Relaxed surfaces of GeSi2O6 (P42/mnm)

Miller indices refer to the conventional cell with roughly a = 4.2 Å, c = 8.2 Å. A slab's termination, or an adsorbate's site, needn't be the most stable one. Unless it was free, the lattice is the bulk crystal's, which may come from another functional.

A (100) slab (6 Ge, 36 O and 12 Si atoms), relaxed in r2SCAN+rVV10:
54
Lattice="4.2522 0 0 0 8.2134 0 0 0 26.2204" pbc="T T F"
O 0.591 1.469 6.845
O 0.591 6.744 6.845
O 0.679 4.107 6.962
Ge 0.094 0 7.758
Si 0.145 2.76 7.831
Si 0.145 5.453 7.831
O 3.376 4.107 8.531
O 3.315 1.433 8.573
O 3.315 6.781 8.573
O 1.313 0 9.143
O 1.266 2.681 9.12
O 1.266 5.532 9.12
Si 2.16 1.364 9.908
Ge 2.177 4.107 9.937
Si 2.16 6.849 9.908
O 2.953 0 10.693
O 3.014 2.674 10.757
O 3.014 5.54 10.757
O 0.887 1.423 11.213
O 0.887 6.79 11.213
O 0.834 4.107 11.263
Ge 0.034 0 12.043
Si 0.037 2.735 12.049
Si 0.037 5.479 12.049
O 3.49 4.107 12.829
O 3.437 1.424 12.885
O 3.437 6.789 12.885
O 1.31 2.682 13.335
O 1.31 5.531 13.335
O 1.364 0 13.391
Si 2.163 1.372 14.172
Ge 2.16 4.107 14.177
Si 2.163 6.841 14.172
O 2.96 0 14.958
O 3.013 2.683 15.007
O 3.013 5.53 15.007
O 0.888 1.433 15.463
O 0.827 4.107 15.527
O 0.888 6.781 15.463
Ge 0.051 0 16.284
Si 0.034 2.743 16.313
Si 0.034 5.471 16.313
O 3.392 1.426 17.101
O 3.439 4.107 17.077
O 3.392 6.788 17.101
O 1.189 2.674 17.647
O 1.189 5.54 17.647
O 1.25 0 17.69
Si 2.271 1.347 18.39
Si 2.271 6.867 18.39
Ge 2.221 4.107 18.463
O 2.806 0 19.258
O 2.717 2.637 19.375
O 2.717 5.576 19.375

A (110) slab (8 Ge, 48 O and 16 Si atoms), relaxed in r2SCAN+rVV10:
72
Lattice="6.0135 0 0 0 8.2134 0 0 0 25.3102" pbc="T T F"
O 0 2.665 6.884
O 0 5.549 6.884
O 0 0 6.951
Si 0 1.364 7.929
Ge 0 4.107 7.907
Si 0 6.85 7.929
O 1.876 1.447 8.009
O 4.138 1.447 8.009
O 1.876 6.767 8.009
O 4.138 6.767 8.009
O 1.929 4.107 8.064
O 4.085 4.107 8.064
Ge 3.007 0 8.263
Si 3.007 2.749 8.334
Si 3.007 5.464 8.334
O 0 0 9.204
O 0 2.679 9.288
O 0 5.535 9.288
O 3.007 2.684 10.01
O 3.007 5.53 10.01
O 3.007 0 10.068
Ge 0 0 11.043
Si 0 2.734 11.026
Si 0 5.479 11.026
O 1.205 1.423 11.135
O 4.808 1.423 11.135
O 1.127 4.107 11.127
O 4.886 4.107 11.127
O 1.205 6.79 11.135
O 4.808 6.79 11.135
Si 3.007 1.365 11.232
Si 3.007 6.849 11.232
Ge 3.007 4.107 11.267
O 3.007 0 12.316
O 3.007 2.673 12.394
O 3.007 5.541 12.394
O 0 2.673 12.917
O 0 5.541 12.917
O 0 0 12.994
Ge 0 4.107 14.043
Si 0 1.365 14.078
Si 0 6.849 14.078
O 1.802 1.423 14.175
O 4.212 1.423 14.175
O 1.879 4.107 14.183
O 4.134 4.107 14.183
O 1.802 6.79 14.175
O 4.212 6.79 14.175
Ge 3.007 0 14.267
Si 3.007 2.734 14.284
Si 3.007 5.479 14.284
O 0 0 15.243
O 0 2.684 15.3
O 0 5.53 15.3
O 3.007 2.679 16.022
O 3.007 5.535 16.022
O 3.007 0 16.106
Ge 0 0 17.047
Si 0 2.749 16.976
Si 0 5.464 16.976
O 1.078 4.107 17.246
O 4.935 4.107 17.246
O 1.131 1.447 17.302
O 4.882 1.447 17.302
O 1.131 6.767 17.302
O 4.882 6.767 17.302
Si 3.007 1.364 17.381
Ge 3.007 4.107 17.403
Si 3.007 6.85 17.381
O 3.007 0 18.359
O 3.007 2.665 18.426
O 3.007 5.549 18.426

A (101) slab (6 Ge, 36 O and 12 Si atoms), relaxed in r2SCAN+rVV10:
54
Lattice="4.2522 0 0 0 9.2488 0 0 0 24.2654" pbc="T T F"
O 1.603 1.653 6.819
O 0.523 6.277 6.819
O 3.408 3.608 6.952
O 2.97 8.232 6.952
Si 2.164 0.263 7.447
Si 4.214 4.888 7.447
Ge 2.28 2.744 8.144
Ge 4.099 7.369 8.144
O 1.247 4.3 8.3
O 0.879 8.924 8.3
O 3.13 1.103 8.515
O 3.249 5.728 8.515
O 0.868 2.05 9.547
O 1.258 6.674 9.547
Si 0.043 0.493 9.679
O 3.012 3.575 9.691
Si 2.083 5.118 9.679
O 3.366 8.199 9.691
O 0.86 4.454 10.736
O 1.267 9.078 10.736
Si 0.03 2.901 10.846
Si 2.096 7.525 10.846
O 3.478 1.339 10.971
O 2.901 5.963 10.971
Ge 2.126 0.714 12.133
O 1.287 2.366 12.071
Ge 0 5.339 12.133
O 0.839 6.99 12.071
O 3.413 3.688 12.194
O 2.966 8.312 12.194
O 0.774 0.09 13.294
O 1.352 4.715 13.294
Si 2.156 3.153 13.419
Si 4.222 7.777 13.419
O 2.986 1.599 13.529
O 3.393 6.224 13.529
Si 4.209 0.936 14.586
O 0.886 2.478 14.575
Si 2.169 5.56 14.586
O 1.24 7.103 14.575
O 2.994 4.003 14.719
O 3.384 8.628 14.719
O 1.123 0.326 15.751
O 1.003 4.95 15.751
O 3.373 1.754 15.965
O 3.005 6.378 15.965
Ge 0.154 3.309 16.122
Ge 1.972 7.933 16.122
Si 2.088 1.166 16.819
Si 0.038 5.79 16.819
O 1.282 2.445 17.313
O 0.844 7.07 17.313
O 3.729 4.401 17.447
O 2.649 9.025 17.447

A (100) slab (10 Ge, 60 O and 20 Si atoms), relaxed in r2SCAN+rVV10 with the first 36 atoms held:
90
Lattice="4.2522 0 0 0 8.2134 0 0 0 34.7248" pbc="T T F"
O 1.281 2.679 13.328
O 1.281 5.534 13.328
O 1.336 0 13.383
Si 2.126 1.37 14.173
Ge 2.126 4.107 14.173
Si 2.126 6.843 14.173
O 2.916 0 14.964
O 2.971 2.679 15.018
O 2.971 5.534 15.018
O 0.845 1.427 15.454
O 0.79 4.107 15.509
O 0.845 6.786 15.454
Ge 0 0 16.299
Si 0 2.736 16.299
Si 0 5.477 16.299
O 3.407 1.427 17.144
O 3.462 4.107 17.09
O 3.407 6.786 17.144
O 1.336 0 17.635
O 1.281 2.679 17.58
O 1.281 5.534 17.58
Si 2.126 1.37 18.425
Ge 2.126 4.107 18.425
Si 2.126 6.843 18.425
O 2.916 0 19.216
O 2.971 2.679 19.27
O 2.971 5.534 19.27
O 0.845 1.427 19.707
O 0.845 6.786 19.707
O 0.79 4.107 19.761
Ge 0 0 20.552
Si 0 2.736 20.552
Si 0 5.477 20.552
O 3.462 4.107 21.342
O 3.407 1.427 21.397
O 3.407 6.786 21.397
O 0.555 1.469 6.847
O 0.555 6.744 6.847
O 0.645 4.107 6.963
Ge 0.06 0 7.76
Si 0.11 2.76 7.833
Si 0.11 5.453 7.833
O 3.343 4.107 8.534
O 3.282 1.433 8.576
O 3.282 6.78 8.576
O 1.28 0 9.143
O 1.233 2.681 9.12
O 1.233 5.532 9.12
Si 2.126 1.364 9.91
Ge 2.142 4.107 9.938
Si 2.126 6.85 9.91
O 2.917 0 10.696
O 2.978 2.674 10.762
O 2.978 5.539 10.762
O 0.85 1.423 11.21
O 0.85 6.791 11.21
O 0.798 4.107 11.263
Ge 0 0 12.045
Si 0.003 2.733 12.049
Si 0.003 5.48 12.049
O 3.46 4.107 12.835
O 3.406 1.425 12.89
O 3.406 6.789 12.89
O 1.28 2.682 21.834
O 1.28 5.531 21.834
O 1.333 0 21.89
Si 2.129 1.373 22.676
Ge 2.126 4.107 22.68
Si 2.129 6.84 22.676
O 2.924 0 23.462
O 2.976 2.684 23.515
O 2.976 5.53 23.515
O 0.851 1.433 23.963
O 0.791 4.107 24.029
O 0.851 6.781 23.963
Ge 0.016 0 24.786
Si 0 2.743 24.815
Si 0 5.471 24.815
O 3.359 1.425 25.604
O 3.406 4.107 25.582
O 3.359 6.788 25.604
O 1.156 2.674 26.148
O 1.156 5.54 26.148
O 1.217 0 26.191
Si 2.237 1.347 26.892
Si 2.237 6.867 26.892
Ge 2.186 4.107 26.965
O 2.771 0 27.762
O 2.681 2.638 27.878
O 2.681 5.576 27.878

A (110) slab (12 Ge, 72 O and 24 Si atoms), relaxed in r2SCAN+rVV10 with the first 36 atoms held:
108
Lattice="6.0135 0 0 0 8.2134 0 0 0 31.3237" pbc="T T F"
O 0 0 13.041
O 0 2.679 12.964
O 0 5.534 12.964
Ge 3.007 0 14.158
Si 0 1.37 14.158
O 1.812 1.427 14.158
O 4.202 1.427 14.158
Si 3.007 2.736 14.158
Ge 0 4.107 14.158
O 1.889 4.107 14.158
O 4.124 4.107 14.158
Si 3.007 5.477 14.158
Si 0 6.843 14.158
O 1.812 6.786 14.158
O 4.202 6.786 14.158
O 0 0 15.276
O 0 2.679 15.353
O 0 5.534 15.353
O 3.007 0 16.048
O 3.007 2.679 15.97
O 3.007 5.534 15.97
Ge 0 0 17.165
O 1.195 1.427 17.165
Si 3.007 1.37 17.165
O 4.819 1.427 17.165
Si 0 2.736 17.165
O 1.118 4.107 17.165
Ge 3.007 4.107 17.165
O 4.896 4.107 17.165
Si 0 5.477 17.165
O 1.195 6.786 17.165
Si 3.007 6.843 17.165
O 4.819 6.786 17.165
O 3.007 0 18.283
O 3.007 2.679 18.36
O 3.007 5.534 18.36
O 0 2.666 6.916
O 0 5.547 6.916
O 0 0 6.983
Ge 0 4.107 7.943
Si 0 1.365 7.961
O 1.876 1.447 8.009
O 4.137 1.447 8.009
Si 0 6.849 7.961
O 1.876 6.766 8.009
O 4.137 6.766 8.009
O 1.93 4.107 8.063
O 4.084 4.107 8.063
Ge 3.007 0 8.245
Si 3.007 2.749 8.32
Si 3.007 5.464 8.32
O 0 0 9.24
O 0 2.679 9.321
O 0 5.534 9.321
O 3.007 2.682 9.997
O 3.007 5.531 9.997
O 3.007 0 10.05
Ge 0 0 11.098
Si 0 2.735 11.084
O 1.132 4.107 11.149
O 4.882 4.107 11.149
Si 0 5.479 11.084
O 1.21 1.424 11.154
Si 3.007 1.364 11.2
O 4.803 1.424 11.154
Ge 3.007 4.107 11.231
O 1.21 6.789 11.154
Si 3.007 6.849 11.2
O 4.803 6.789 11.154
O 3.007 0 12.282
O 3.007 2.674 12.365
O 3.007 5.539 12.365
O 0 0 19.042
O 0 2.674 18.959
O 0 5.539 18.959
Si 0 1.364 20.123
Ge 0 4.107 20.093
Si 0 6.849 20.123
Ge 3.007 0 20.225
O 1.797 1.424 20.169
O 4.217 1.424 20.169
Si 3.007 2.735 20.24
O 1.875 4.107 20.175
O 4.138 4.107 20.175
Si 3.007 5.479 20.24
O 1.797 6.789 20.169
O 4.217 6.789 20.169
O 0 0 21.274
O 0 2.682 21.326
O 0 5.531 21.326
O 3.007 2.679 22.002
O 3.007 5.534 22.002
O 3.007 0 22.084
Si 0 2.749 23.004
Si 0 5.464 23.004
Ge 0 0 23.079
O 1.131 1.447 23.315
O 4.883 1.447 23.315
O 1.077 4.107 23.26
O 4.937 4.107 23.26
O 1.131 6.766 23.315
O 4.883 6.766 23.315
Si 3.007 1.365 23.362
Ge 3.007 4.107 23.38
Si 3.007 6.849 23.362
O 3.007 0 24.341
O 3.007 2.666 24.408
O 3.007 5.547 24.408

A (101) slab (10 Ge, 60 O and 20 Si atoms), relaxed in r2SCAN+rVV10 with the first 34 atoms held:
90
Lattice="4.2522 0 0 0 9.2488 0 0 0 31.8177" pbc="T T F"
O 3.407 3.683 12.227
O 2.971 8.307 12.227
O 0.79 0.1 13.319
O 1.336 4.725 13.319
Si 2.126 3.144 13.391
Si 0 7.769 13.391
O 2.971 1.594 13.539
O 3.407 6.218 13.539
O 0.845 2.505 14.502
O 1.281 7.129 14.502
Si 0 0.954 14.651
O 2.916 3.998 14.723
Si 2.126 5.578 14.651
O 3.462 8.622 14.723
O 1.281 0.415 15.815
O 0.845 5.04 15.815
Ge 0 3.384 15.909
Ge 2.126 8.008 15.909
O 3.407 1.728 16.003
O 2.971 6.352 16.003
O 1.336 2.77 17.095
O 0.79 7.394 17.095
Si 2.126 1.189 17.167
Si 0 5.814 17.167
O 3.407 4.263 17.315
O 2.971 8.887 17.315
O 0.845 0.55 18.278
O 1.281 5.174 18.278
Si 2.126 3.623 18.427
Si 0 8.248 18.427
O 2.916 2.043 18.499
O 3.462 6.668 18.499
O 0.845 3.085 19.591
O 1.281 7.709 19.591
O 1.605 1.639 6.826
O 0.521 6.264 6.826
O 3.406 3.593 6.97
O 2.972 8.218 6.97
Si 2.166 0.251 7.456
Si 4.212 4.876 7.456
Ge 2.271 2.731 8.159
Ge 4.107 7.355 8.159
O 1.246 4.292 8.313
O 0.88 8.917 8.313
O 3.126 1.092 8.529
O 3.253 5.716 8.529
O 0.863 2.047 9.544
O 1.263 6.672 9.544
Si 0.047 0.487 9.689
O 3.004 3.566 9.711
Si 2.079 5.112 9.689
O 3.374 8.191 9.711
O 0.848 4.455 10.75
O 1.278 9.079 10.75
Si 0.024 2.898 10.852
Si 2.102 7.522 10.852
O 3.483 1.332 10.98
O 2.895 5.956 10.98
O 1.289 2.366 12.044
O 0.837 6.991 12.044
Ge 2.137 0.712 12.151
Ge 4.241 5.337 12.151
Ge 0.011 1.431 19.667
Ge 2.115 6.055 19.667
O 2.963 4.402 19.773
O 3.415 9.026 19.773
O 1.357 0.812 20.838
O 0.769 5.436 20.838
Si 4.228 3.87 20.966
Si 2.15 8.494 20.966
O 3.404 2.313 21.068
O 2.974 6.938 21.068
Si 2.173 1.656 22.129
O 1.248 3.201 22.107
Si 4.205 6.281 22.129
O 0.878 7.826 22.107
O 2.989 0.096 22.274
O 3.39 4.72 22.274
O 1 1.052 23.289
O 1.126 5.676 23.289
O 3.006 2.475 23.505
O 3.372 7.1 23.505
Ge 1.981 4.037 23.659
Ge 0.145 8.662 23.659
Si 0.04 1.892 24.361
Si 2.086 6.516 24.361
O 0.846 3.175 24.848
O 1.28 7.799 24.848
O 3.731 0.504 24.992
O 2.647 5.129 24.992
